Relaxed surfaces of Sb2Zn4O9 (P-3c1)

Miller indices refer to the conventional cell with roughly a = 5.2 Å, c = 14.1 Å. A slab's termination, or an adsorbate's site, needn't be the most stable one. Unless it was free, the lattice is the bulk crystal's, which may come from another functional.

A (0001) slab (36 O, 8 Sb and 16 Zn atoms), relaxed in r2SCAN with the first 32 atoms held:
60
Lattice="5.2055 0 0 -2.6028 4.5081 0 0 0 41.6909" pbc="T T F"
Zn 2.603 1.503 13.556
Zn 0 3.005 14.138
O 1.753 0.121 15.045
O 4.224 1.458 15.045
O 1.83 2.929 15.045
Sb 0 0 15.855
Zn 2.603 1.503 16.505
O 3.726 0 17.346
O 0.74 1.281 17.346
O -1.863 3.227 17.346
Zn 0 3.005 18.187
Sb 0 0 18.838
O -0.772 1.579 19.647
O 1.622 3.05 19.647
O -0.849 4.388 19.647
Zn 2.603 1.503 20.554
Zn 0 3.005 21.136
O 3.452 0.121 22.044
O 0.981 1.458 22.044
O 3.375 2.929 22.044
Sb 0 0 22.853
Zn 2.603 1.503 23.504
O 1.479 0 24.345
O -0.74 1.281 24.345
O 1.863 3.227 24.345
Zn 0 3.005 25.185
Sb 0 0 25.836
O 0.772 1.579 26.646
O -1.622 3.05 26.646
O 0.849 4.388 26.646
Zn 2.603 1.503 27.553
Zn 0 3.005 28.135
Zn 0 3.005 7.778
O 3.508 0.12 8.005
O 0.953 1.41 8.005
O 3.347 2.978 8.005
Sb 0 0 8.887
Zn 2.603 1.503 9.279
O 1.494 0.007 10.338
O 4.452 1.29 10.338
O 1.862 3.211 10.338
Zn 0 3.005 11.219
Sb 0 0 11.831
O 0.768 1.576 12.651
O -1.622 3.055 12.651
O 0.854 4.385 12.651
O 1.748 0.123 29.04
O 4.225 1.453 29.04
O 1.835 2.932 29.04
Sb 0 0 29.86
Zn 2.603 1.503 30.472
O 0.741 1.297 31.353
O -1.85 3.218 31.353
O 1.109 4.501 31.353
Zn 0 3.005 32.412
Sb 0 0 32.804
O -0.745 1.53 33.686
O 1.65 3.098 33.686
O -0.906 4.388 33.686
Zn 2.603 1.503 33.913
